Relaxed structures: I-42d CaGeN2(110) on Fd-3m C(110)

2 cells of CaGeN2(110) on 6 of C(110), with [001] along [001]; the film is strained by +0.7% and −1.8% in the plane and +1.0% along its normal. The learned potential PET-MAD placed the film on the substrate, for up to three pairs of terminations. DFT then relaxed up to 6 Å on each side of the interface, with the rest of the substrate held and the rest of the film rigid, and the same atoms of each slab alone.

The strained slab of I-42d CaGeN2(110) alone (20 Ca, 20 Ge and 40 N atoms), relaxed in r2SCAN+rVV10:
80
Lattice="0 7.1176 0 -7.5494 0 0 0 0 32" pbc="T T F"
N -5.842 1.269 6.959
N -2.067 4.827 6.959
Ca -4.41 3.416 7.085
Ca -0.635 6.975 7.085
Ge -4.486 0.348 7.577
Ge -0.711 3.907 7.577
N -2.736 0.88 7.664
N -6.511 4.439 7.664
N -0.978 2.822 9.007
N -4.753 6.38 9.007
Ca -6.365 1.948 9.197
Ge -2.531 1.859 9.249
Ge -6.306 5.418 9.249
Ca -2.59 5.507 9.197
N -4.116 2.809 9.481
N -0.342 6.368 9.481
N -2.25 0.996 10.867
N -6.024 4.555 10.867
Ge -0.644 0.091 11.139
Ge -4.419 3.65 11.139
Ca -4.449 0.086 11.202
Ca -0.674 3.645 11.202
N -6.616 1.025 11.454
N -2.841 4.584 11.454
N -4.722 2.795 12.783
N -0.947 6.354 12.783
Ca -2.536 1.821 13.088
Ge -6.311 1.868 13.09
Ca -6.311 5.38 13.088
Ge -2.536 5.427 13.09
N -0.352 2.789 13.399
N -4.127 6.348 13.399
N -6.013 1.01 14.721
N -2.239 4.569 14.721
Ca -0.648 0.04 15.03
Ge -4.424 0.088 15.03
Ca -4.423 3.599 15.03
Ge -0.649 3.647 15.03
N -2.833 1.013 15.338
N -6.607 4.572 15.338
N -0.947 2.795 16.664
N -4.722 6.354 16.664
Ca -6.311 1.821 16.969
Ge -2.536 1.868 16.97
Ge -6.311 5.427 16.97
Ca -2.536 5.38 16.969
N -4.127 2.789 17.28
N -0.352 6.348 17.28
N -2.239 1.01 18.602
N -6.013 4.569 18.602
Ca -4.423 0.04 18.911
Ge -0.649 0.088 18.911
Ge -4.424 3.647 18.911
Ca -0.648 3.599 18.911
N -6.607 1.013 19.219
N -2.833 4.572 19.219
N -4.73 2.804 20.543
N -0.956 6.362 20.543
Ca -2.561 1.87 20.803
Ca -6.336 5.429 20.803
Ge -6.306 1.871 20.858
Ge -2.531 5.429 20.858
N -0.361 2.771 21.131
N -4.136 6.33 21.131
N -6.006 1.015 22.508
N -2.232 4.574 22.508
Ge -4.419 0.075 22.745
Ge -0.645 3.634 22.745
Ca -0.702 0.18 22.805
Ca -4.477 3.739 22.805
N -2.866 1.027 22.997
N -6.64 4.586 22.997
N -0.854 2.651 24.325
N -4.629 6.209 24.325
Ge -2.601 2.128 24.418
Ge -6.376 5.687 24.418
Ca -6.292 1.644 24.93
Ca -2.517 5.203 24.93
N -3.949 3.043 25.05
N -0.174 6.602 25.05
